Relaxed crystal structures

Be36(CPN)(CN2)35 (Fmm2), relaxed in r2SCAN:
{"group": "Fmm2", "cell": {"a": 17.863, "b": 17.969, "c": 17.193}, "sites": [["Be", "8c", 0, 0.0808, 0], ["Be", "8c", 0, 0.1023, 0.4942], ["Be", "8c", 0, 0.2423, 0.9988], ["Be", "8d", 0.083, 0, 0.2486], ["Be", "8d", 0.0874, 0, 0.7558], ["Be", "8d", 0.2494, 0, 0.2484], ["Be", "16e", 0.0843, 0.1665, 0.7492], ["Be", "16e", 0.0835, 0.1669, 0.2485], ["Be", "16e", 0.1669, 0.083, 0.9995], ["Be", "16e", 0.1672, 0.0846, 0.4987], ["Be", "16e", 0.1667, 0.249, 0.9988], ["Be", "16e", 0.2498, 0.1667, 0.2488], ["C", "4a", 0, 0, 0.1247], ["C", "4a", 0, 0, 0.6473], ["C", "8b", 0.25, 0.25, 0.3738], ["C", "8c", 0, 0.1642, 0.1244], ["C", "8c", 0, 0.1718, 0.6244], ["C", "8d", 0.1667, 0, 0.124], ["C", "8d", 0.1669, 0, 0.6231], ["C", "16e", 0.0834, 0.2485, 0.8735], ["C", "16e", 0.0839, 0.0859, 0.3723], ["C", "16e", 0.0848, 0.0843, 0.8764], ["C", "16e", 0.1669, 0.1666, 0.124], ["C", "16e", 0.1668, 0.1672, 0.6237], ["C", "16e", 0.2499, 0.0834, 0.3735], ["P", "4a", 0, 0, 0.5543], ["N", "4a", 0, 0, 0.0539], ["N", "4a", 0, 0, 0.1956], ["N", "4a", 0, 0, 0.718], ["N", "8b", 0.25, 0.25, 0.3028], ["N", "8b", 0.25, 0.25, 0.4448], ["N", "8c", 0, 0.162, 0.0536], ["N", "8c", 0, 0.1656, 0.6951], ["N", "8c", 0, 0.1668, 0.1953], ["N", "8c", 0, 0.1781, 0.5537], ["N", "8d", 0.1663, 0, 0.195], ["N", "8d", 0.1673, 0, 0.0531], ["N", "8d", 0.1666, 0, 0.6942], ["N", "8d", 0.1681, 0, 0.5519], ["N", "16e", 0.0832, 0.082, 0.9473], ["N", "16e", 0.0832, 0.083, 0.3015], ["N", "16e", 0.0834, 0.2461, 0.9445], ["N", "16e", 0.0834, 0.2496, 0.3025], ["N", "16e", 0.0843, 0.0904, 0.4432], ["N", "16e", 0.0875, 0.0856, 0.8056], ["N", "16e", 0.1672, 0.1663, 0.053], ["N", "16e", 0.1666, 0.1669, 0.195], ["N", "16e", 0.167, 0.1669, 0.6947], ["N", "16e", 0.1667, 0.1675, 0.5527], ["N", "16e", 0.2493, 0.0832, 0.3025], ["N", "16e", 0.2496, 0.0836, 0.9445]]}

Be36Ge(CN2)35N2 (I-42m), relaxed in r2SCAN:
{"group": "I-42m", "cell": {"a": 12.636, "c": 17.231}, "sites": [["Be", "8i", 0.0829, 0.0829, 0.3764], ["Be", "8i", 0.0859, 0.0859, 0.8671], ["Be", "8i", 0.2489, 0.2489, 0.3744], ["Be", "16j", 0.0835, 0.2501, 0.624], ["Be", "16j", 0.0827, 0.2511, 0.1257], ["Be", "16j", 0.083, 0.4164, 0.3748], ["Ge", "2a", 0, 0, 0], ["C", "2b", 0, 0, 0.5], ["C", "4d", 0, 0.5, 0.25], ["C", "8f", 0.3337, 0, 0], ["C", "8g", 0.3341, 0, 0.5], ["C", "8i", 0.1672, 0.1672, 0.4998], ["C", "8i", 0.1674, 0.1674, 0.9992], ["C", "16j", 0.0004, 0.1701, 0.2533], ["C", "16j", 0.1666, 0.3333, 0.2497], ["N", "4e", 0, 0, 0.0957], ["N", "4e", 0, 0, 0.4293], ["N", "8h", 0, 0.5, 0.1791], ["N", "8i", 0.1662, 0.1662, 0.0703], ["N", "8i", 0.1668, 0.1668, 0.429], ["N", "8i", 0.167, 0.167, 0.9283], ["N", "8i", 0.1675, 0.1675, 0.5706], ["N", "16j", 0, 0.1662, 0.676], ["N", "16j", 0.0002, 0.334, 0.5708], ["N", "16j", 0.0003, 0.3336, 0.9291], ["N", "16j", 0.0014, 0.1737, 0.8173], ["N", "16j", 0.1656, 0.3324, 0.3205], ["N", "16j", 0.166, 0.3327, 0.6788]]}

PbBe35(CN2)36 (I-42m), relaxed in r2SCAN:
{"group": "I-42m", "cell": {"a": 12.733, "c": 17.208}, "sites": [["Pb", "2a", 0, 0, 0], ["Be", "2b", 0, 0, 0.5], ["Be", "4d", 0, 0.5, 0.25], ["Be", "8f", 0.3331, 0, 0], ["Be", "8g", 0.3328, 0, 0.5], ["Be", "8i", 0.1599, 0.1599, 0.4988], ["Be", "8i", 0.1815, 0.1815, 0.0027], ["Be", "16j", 0.0022, 0.167, 0.7471], ["Be", "16j", 0.1662, 0.3338, 0.2503], ["C", "8i", 0.0828, 0.0828, 0.623], ["C", "8i", 0.1018, 0.1018, 0.1388], ["C", "8i", 0.2417, 0.2417, 0.6259], ["C", "16j", 0.0822, 0.2508, 0.3749], ["C", "16j", 0.0832, 0.4164, 0.1249], ["C", "16j", 0.0847, 0.2497, 0.8758], ["N", "8i", 0.0798, 0.0798, 0.5525], ["N", "8i", 0.081, 0.081, 0.2066], ["N", "8i", 0.0869, 0.0869, 0.6937], ["N", "8i", 0.1166, 0.1166, 0.0707], ["N", "8i", 0.2363, 0.2363, 0.5554], ["N", "8i", 0.2494, 0.2494, 0.6965], ["N", "16j", 0.0807, 0.2483, 0.4458], ["N", "16j", 0.0827, 0.2496, 0.8049], ["N", "16j", 0.0827, 0.2526, 0.3041], ["N", "16j", 0.0831, 0.4162, 0.0539], ["N", "16j", 0.0831, 0.4166, 0.696], ["N", "16j", 0.0869, 0.2509, 0.947]]}

Be36(CAsN)(CN2)35 (Fmm2), relaxed in r2SCAN:
{"group": "Fmm2", "cell": {"a": 17.874, "b": 17.995, "c": 17.201}, "sites": [["Be", "8c", 0, 0.0804, 0], ["Be", "8c", 0, 0.1053, 0.493], ["Be", "8c", 0, 0.2411, 0.9987], ["Be", "8d", 0.0829, 0, 0.2484], ["Be", "8d", 0.0885, 0, 0.757], ["Be", "8d", 0.2491, 0, 0.2483], ["Be", "16e", 0.0836, 0.167, 0.2483], ["Be", "16e", 0.0845, 0.1666, 0.7491], ["Be", "16e", 0.1669, 0.0829, 0.9995], ["Be", "16e", 0.1673, 0.0849, 0.4986], ["Be", "16e", 0.1667, 0.2488, 0.9986], ["Be", "16e", 0.2498, 0.1667, 0.2487], ["C", "4a", 0, 0, 0.1247], ["C", "4a", 0, 0, 0.6524], ["C", "8b", 0.25, 0.25, 0.3737], ["C", "8c", 0, 0.1638, 0.1243], ["C", "8c", 0, 0.1726, 0.6244], ["C", "8d", 0.1666, 0, 0.1239], ["C", "8d", 0.1673, 0, 0.623], ["C", "16e", 0.0834, 0.2483, 0.8733], ["C", "16e", 0.0841, 0.0865, 0.3718], ["C", "16e", 0.0852, 0.0846, 0.8767], ["C", "16e", 0.1669, 0.1666, 0.1238], ["C", "16e", 0.1669, 0.1673, 0.6236], ["C", "16e", 0.2498, 0.0834, 0.3733], ["As", "4a", 0, 0, 0.5536], ["N", "4a", 0, 0, 0.054], ["N", "4a", 0, 0, 0.1955], ["N", "4a", 0, 0, 0.7229], ["N", "8b", 0.25, 0.25, 0.3027], ["N", "8b", 0.25, 0.25, 0.4447], ["N", "8c", 0, 0.1612, 0.0536], ["N", "8c", 0, 0.1655, 0.6949], ["N", "8c", 0, 0.1669, 0.1952], ["N", "8c", 0, 0.1798, 0.5537], ["N", "8d", 0.1661, 0, 0.1948], ["N", "8d", 0.1673, 0, 0.053], ["N", "8d", 0.1668, 0, 0.6941], ["N", "8d", 0.1686, 0, 0.5518], ["N", "16e", 0.0832, 0.0818, 0.9475], ["N", "16e", 0.0832, 0.083, 0.3011], ["N", "16e", 0.0834, 0.2454, 0.9442], ["N", "16e", 0.0834, 0.2495, 0.3024], ["N", "16e", 0.0845, 0.0918, 0.4426], ["N", "16e", 0.0885, 0.0861, 0.806], ["N", "16e", 0.1673, 0.1662, 0.0529], ["N", "16e", 0.1666, 0.1669, 0.1948], ["N", "16e", 0.1671, 0.167, 0.6945], ["N", "16e", 0.1668, 0.1677, 0.5526], ["N", "16e", 0.249, 0.0832, 0.3023], ["N", "16e", 0.2495, 0.0837, 0.9443]]}

Be36Si(CN2)35N2 (I-42m), relaxed in r2SCAN:
{"group": "I-42m", "cell": {"a": 12.628, "c": 17.218}, "sites": [["Be", "8i", 0.083, 0.083, 0.3761], ["Be", "8i", 0.0847, 0.0847, 0.8683], ["Be", "8i", 0.2491, 0.2491, 0.3743], ["Be", "16j", 0.0828, 0.2507, 0.1255], ["Be", "16j", 0.0831, 0.4164, 0.3748], ["Be", "16j", 0.0835, 0.2501, 0.6241], ["Si", "2a", 0, 0, 0], ["C", "2b", 0, 0, 0.5], ["C", "4d", 0, 0.5, 0.25], ["C", "8f", 0.3336, 0, 0], ["C", "8g", 0.334, 0, 0.5], ["C", "8i", 0.1672, 0.1672, 0.4997], ["C", "8i", 0.1672, 0.1672, 0.9991], ["C", "16j", 0.0004, 0.1694, 0.2528], ["C", "16j", 0.1666, 0.3333, 0.2496], ["N", "4e", 0, 0, 0.0906], ["N", "4e", 0, 0, 0.4293], ["N", "8h", 0, 0.5, 0.1791], ["N", "8i", 0.1661, 0.1661, 0.0702], ["N", "8i", 0.1669, 0.1669, 0.4289], ["N", "8i", 0.1674, 0.1674, 0.5705], ["N", "8i", 0.1669, 0.1669, 0.9281], ["N", "16j", 0.0001, 0.1663, 0.6764], ["N", "16j", 0.0003, 0.3335, 0.9291], ["N", "16j", 0.0001, 0.3339, 0.5709], ["N", "16j", 0.0009, 0.1723, 0.8179], ["N", "16j", 0.1658, 0.3326, 0.3205], ["N", "16j", 0.1662, 0.3328, 0.6787]]}

Be35Sn(CN2)36 (I-42m), relaxed in r2SCAN:
{"group": "I-42m", "cell": {"a": 12.721, "c": 17.206}, "sites": [["Be", "2a", 0, 0, 0], ["Be", "4d", 0, 0.5, 0.25], ["Be", "8f", 0.3328, 0, 0], ["Be", "8g", 0.3331, 0, 0.5], ["Be", "8i", 0.1604, 0.1604, 0.0012], ["Be", "8i", 0.1806, 0.1806, 0.4977], ["Be", "16j", 0.0022, 0.167, 0.7527], ["Be", "16j", 0.1662, 0.3337, 0.2498], ["Sn", "2b", 0, 0, 0.5], ["C", "8i", 0.0829, 0.0829, 0.8769], ["C", "8i", 0.101, 0.101, 0.3621], ["C", "8i", 0.2424, 0.2424, 0.8742], ["C", "16j", 0.0823, 0.2507, 0.1251], ["C", "16j", 0.0832, 0.4164, 0.3751], ["C", "16j", 0.0847, 0.2498, 0.6244], ["N", "8i", 0.0801, 0.0801, 0.9475], ["N", "8i", 0.081, 0.081, 0.2941], ["N", "8i", 0.0867, 0.0867, 0.8062], ["N", "8i", 0.1141, 0.1141, 0.4307], ["N", "8i", 0.2374, 0.2374, 0.9448], ["N", "8i", 0.2495, 0.2495, 0.8036], ["N", "16j", 0.0809, 0.2483, 0.0542], ["N", "16j", 0.0829, 0.2496, 0.6953], ["N", "16j", 0.0827, 0.2523, 0.196], ["N", "16j", 0.0831, 0.4163, 0.4461], ["N", "16j", 0.0832, 0.4166, 0.804], ["N", "16j", 0.0868, 0.251, 0.5532]]}

MgBe35(CN2)36 (I-42m), relaxed in r2SCAN:
{"group": "I-42m", "cell": {"a": 12.663, "c": 17.186}, "sites": [["Mg", "2a", 0, 0, 0], ["Be", "2b", 0, 0, 0.5], ["Be", "4d", 0, 0.5, 0.25], ["Be", "8f", 0.3334, 0, 0], ["Be", "8g", 0.3331, 0, 0.5], ["Be", "8i", 0.1636, 0.1636, 0.4996], ["Be", "8i", 0.1737, 0.1737, 0.0014], ["Be", "16j", 0.001, 0.1671, 0.7484], ["Be", "16j", 0.1663, 0.3335, 0.2502], ["C", "8i", 0.0832, 0.0832, 0.624], ["C", "8i", 0.0913, 0.0913, 0.1313], ["C", "8i", 0.2466, 0.2466, 0.6254], ["C", "16j", 0.0828, 0.2504, 0.3752], ["C", "16j", 0.0832, 0.4166, 0.125], ["C", "16j", 0.0841, 0.2501, 0.8753], ["N", "8i", 0.0818, 0.0818, 0.5532], ["N", "8i", 0.0828, 0.0828, 0.2017], ["N", "8i", 0.0851, 0.0851, 0.6949], ["N", "8i", 0.0977, 0.0977, 0.0611], ["N", "8i", 0.2439, 0.2439, 0.5545], ["N", "8i", 0.2499, 0.2499, 0.1964], ["N", "16j", 0.0822, 0.2492, 0.4462], ["N", "16j", 0.0831, 0.2498, 0.8043], ["N", "16j", 0.083, 0.2514, 0.3042], ["N", "16j", 0.0832, 0.4166, 0.054], ["N", "16j", 0.0833, 0.4167, 0.1961], ["N", "16j", 0.0854, 0.251, 0.9464]]}
